Relaxed point defects in CdInPSe (R3m)

Each is one defect in a periodic cell, named by the atoms that it adds and removes. Nearby atoms may have rearranged, and its site needn't be the most stable one. Unless it was free, the lattice is the bulk crystal's, which may come from another functional.

One In vacancy (Cd16In15P16Se16, net moment 1 μB), relaxed in r2SCAN+rVV10:
63
Lattice="8.4226 -4.8628 -6.9843 0 9.7255 -6.9843 8.4226 4.8628 6.9843" pbc="T T T"
Cd 8.423 4.863 -13.953
P 8.424 4.862 -11.424
Se 8.423 -0.006 -8.044
Se 6.305 3.642 -8.023
Se 10.539 3.641 -8.021
Se 4.203 7.299 -8.045
Se 8.421 7.307 -8.023
Se 12.639 7.297 -8.044
Cd 6.316 -1.214 -6.971
Cd 10.53 -1.212 -6.97
Cd 8.421 2.444 -6.999
Cd 2.106 6.076 -6.97
Cd 6.324 6.074 -7
Cd 10.516 6.074 -6.999
Cd 14.737 6.075 -6.97
Cd 4.214 9.726 -6.97
Cd 12.632 9.725 -6.971
Cd 4.204 2.428 -6.949
Cd 12.641 2.427 -6.949
Cd 8.422 9.734 -6.949
P 8.42 2.284 -4.48
P 6.192 6.151 -4.482
P 10.655 6.155 -4.48
P 6.317 -1.218 -4.442
P 10.527 -1.214 -4.441
P 4.204 2.426 -4.417
P 12.64 2.428 -4.417
P 2.107 6.079 -4.441
P 14.738 6.079 -4.441
P 4.212 9.724 -4.441
P 8.423 9.734 -4.417
P 12.636 9.726 -4.442
In 8.423 -2.431 -3.681
In 2.107 8.509 -3.679
In 14.739 8.51 -3.681
In 6.289 1.202 -3.619
In 10.554 1.208 -3.616
In 4.192 4.843 -3.617
In 12.653 4.844 -3.616
In 6.325 8.537 -3.617
In 10.526 8.541 -3.619
Se 8.424 4.862 -1.484
Se 2.103 1.215 -1.036
Se 6.317 1.243 -0.993
Se 10.528 1.244 -0.991
Se 14.742 1.214 -1.038
Se 4.238 4.849 -0.992
Se 12.609 4.849 -0.991
Se 6.342 8.494 -0.992
Se 10.505 8.496 -0.993
Se 8.421 12.159 -1.036
Cd 6.52 3.762 -0.071
Cd 10.327 3.763 -0.069
Cd 8.425 7.061 -0.071
P 6.337 3.659 2.478
P 10.507 3.659 2.479
P 8.422 7.271 2.478
In 4.236 2.446 3.267
In 8.422 2.45 3.301
In 12.609 2.445 3.266
In 6.332 6.07 3.299
In 10.512 6.07 3.301
In 8.423 9.697 3.267

Na in place of one Cd atom (Cd11In12NaP12Se12, charge +1), loosely relaxed in r2SCAN+rVV10:
48
Lattice="-8.4226 2.4314 -6.9843 -2.1056 -8.5099 -6.9843 -10.5282 1.2157 6.9843" pbc="T T T"
P -10.131 -5.846 -11.602
In -10.39 -3.465 -10.644
Se -4.333 -7.175 -8.093
Se -10.632 -3.82 -8.055
Se -8.378 -0.163 -8.094
Se -14.998 -3.653 -8.039
Se -6.278 -3.629 -8.004
Cd -10.479 -1.398 -7.114
Cd -12.879 -4.86 -7.023
Cd -8.392 -4.846 -7.047
Cd -17.151 -4.889 -6.873
Se -19.81 -4.14 -6.802
Na -9.668 1.712 -6.761
P -10.409 -1.152 -4.561
P -12.524 2.505 -4.559
P -12.579 -4.785 -4.485
P -8.307 -4.794 -4.494
P -14.65 -1.166 -4.477
P -16.684 -4.791 -4.415
P -4.126 -4.805 -4.43
P -6.226 -1.171 -4.429
P -18.807 -1.111 -4.411
In -10.441 -6.03 -4.174
In -10.422 1.281 -3.781
In -14.642 -6.061 -3.675
In -6.224 -6.045 -3.686
In -8.349 -2.365 -3.684
In -4.116 -2.375 -3.675
In -12.523 -2.333 -3.727
In -6.093 1.245 -3.664
In -14.602 1.259 -3.725
In -16.74 -2.372 -3.649
Se -10.481 1.244 -1.158
Se -8.556 -2.651 -1.053
Se -12.571 -2.439 -1.083
Se -6.518 1.212 -1.074
Se -14.72 1.27 -1.083
Se -4.155 -2.399 -1.023
Cd -12.614 0.014 -0.065
Cd -4.347 0.132 -0.127
Cd -14.694 -3.613 0.018
Cd -6.293 -3.635 -0.033
Cd -8.543 -0.209 -0.042
Cd -16.798 0.013 0.02
Cd -10.7 -3.895 0.115
P -8.328 0.009 2.497
P -12.547 0.051 2.474
In -10.465 -1.137 3.309

Na in place of one Cd atom (Cd22In23NaP23Se23, charge -1), relaxed in r2SCAN+rVV10:
92
Lattice="0 2.4314 13.9686 12.6339 -2.4314 6.9843 10.5282 10.9412 0" pbc="T T T"
P 4.203 -0.014 2.536
P 6.314 3.647 2.538
P 8.421 7.312 2.545
P 10.527 10.937 2.572
In 4.202 2.419 3.276
In 8.417 2.426 3.294
In 6.326 6.081 3.283
In 10.527 6.086 3.279
In 12.595 9.747 3.319
Se 10.472 -1.189 5.911
Se 4.209 2.423 5.925
Se 8.411 2.447 5.942
Se 12.63 2.424 5.945
Se 6.33 6.088 5.926
Se 10.537 6.062 5.925
Se 14.736 6.07 5.934
Se 16.825 9.717 5.941
Se 8.403 9.711 5.986
Se 12.66 9.708 5.969
Cd 2.105 1.209 7
Cd 6.312 1.207 6.993
Cd 10.511 1.187 6.989
Cd 14.748 1.193 6.977
Cd 12.637 4.846 6.995
Cd 4.223 4.861 6.959
Cd 8.425 4.868 6.997
Cd 16.846 4.872 7
Cd 10.534 8.492 6.981
Cd 14.747 8.49 7.016
Cd 18.961 8.525 6.996
P 2.104 1.212 9.523
P 6.318 1.208 9.526
P 10.541 1.208 9.528
P 14.727 1.202 9.519
P 4.22 4.866 9.478
P 8.429 4.857 9.527
P 12.645 4.856 9.525
P 16.847 4.861 9.529
P 10.533 8.492 9.5
P 14.742 8.501 9.544
P 18.963 8.493 9.532
In 12.634 -0.05 10.306
In 8.431 -0.013 10.272
In 6.312 3.645 10.268
In 10.536 3.633 10.271
In 14.745 3.625 10.268
In 2.126 3.652 10.285
In 8.43 7.288 10.29
In 12.63 7.283 10.287
In 16.854 7.291 10.283
In 21.096 7.315 10.32
In 10.527 10.913 10.296
In 14.73 10.938 10.288
Se 8.423 -0.005 12.919
Se 6.344 3.649 12.91
Se 14.744 3.643 12.912
Se 2.187 3.682 12.88
Se 10.541 3.654 12.914
Se 8.411 7.285 12.933
Se 12.652 7.278 12.931
Se 16.846 7.29 12.93
Se 10.529 10.877 12.891
Se 14.745 10.936 12.932
Se 12.637 0.025 12.955
Cd 4.221 2.448 13.965
Cd 8.435 2.431 13.962
Cd 12.637 2.446 13.996
Cd 6.307 6.076 13.976
Cd 10.527 6.082 13.976
Cd 14.745 6.065 13.985
Cd 18.937 6.069 14.004
Cd 8.443 9.739 13.979
Cd 12.608 9.729 13.973
Cd 16.842 9.724 13.984
Cd 21.057 9.727 13.99
P 8.416 2.435 16.481
P 12.634 2.427 16.516
P 10.527 6.078 16.507
P 14.74 6.071 16.514
P 18.954 6.077 16.531
P 12.639 9.738 16.51
P 16.849 9.724 16.515
P 21.064 9.728 16.511
In 6.311 1.222 17.262
In 10.508 1.223 17.286
In 12.628 4.851 17.27
In 16.845 4.852 17.266
In 14.731 8.51 17.255
In 18.96 8.516 17.276
Se 16.849 4.887 19.909
Se 18.946 8.512 19.92
Na 12.654 0.01 20.858

One Se vacancy (Cd16In16P16Se15), relaxed in r2SCAN+rVV10:
63
Lattice="8.4226 -4.8628 -6.9843 0 9.7255 -6.9843 8.4226 4.8628 6.9843" pbc="T T T"
Cd 8.423 4.863 -13.947
P 8.423 4.863 -11.411
Se 8.423 -0.055 -8.03
Se 6.298 3.636 -8.007
Se 10.547 3.636 -8.007
Se 4.164 7.321 -8.03
Se 8.423 7.316 -8.007
Se 12.681 7.321 -8.03
Cd 8.423 2.388 -6.999
Cd 6.279 6.1 -6.999
Cd 10.566 6.1 -6.999
P 6.308 -1.194 -4.423
P 10.538 -1.194 -4.423
P 4.197 2.423 -4.434
P 8.423 2.397 -4.437
P 12.648 2.423 -4.434
P 2.119 6.06 -4.423
P 6.288 6.095 -4.437
P 10.558 6.095 -4.437
P 14.726 6.06 -4.423
P 4.234 9.723 -4.423
P 8.423 9.742 -4.434
P 12.611 9.723 -4.423
In 8.423 4.863 -3.947
In 8.423 -2.422 -3.681
In 2.114 8.505 -3.681
In 14.731 8.505 -3.681
In 6.29 1.228 -3.617
In 10.555 1.228 -3.617
In 4.209 4.833 -3.617
In 12.636 4.833 -3.617
In 6.341 8.526 -3.617
In 10.504 8.526 -3.617
Se 2.125 1.227 -1.007
Se 14.721 1.227 -1.007
Se 6.374 1.417 -0.982
Se 10.471 1.417 -0.982
Se 4.414 4.812 -0.982
Se 12.431 4.812 -0.982
Se 6.462 8.36 -0.982
Se 10.383 8.36 -0.982
Se 8.423 12.135 -1.007
Cd 6.894 3.98 -0.088
Cd 9.951 3.98 -0.088
Cd 8.423 6.628 -0.088
Cd 8.423 0.041 0.008
Cd 4.287 0.06 0.02
Cd 12.558 0.06 0.02
Cd 2.196 3.683 0.02
Cd 14.649 3.683 0.02
Cd 4.247 7.274 0.008
Cd 12.598 7.274 0.008
Cd 6.331 10.845 0.02
Cd 10.514 10.845 0.02
P 6.356 3.67 2.461
P 10.489 3.67 2.461
P 8.423 7.249 2.461
In 4.252 2.455 3.262
In 8.423 2.456 3.328
In 12.593 2.455 3.262
In 6.338 6.066 3.328
In 10.507 6.066 3.328
In 8.423 9.679 3.262
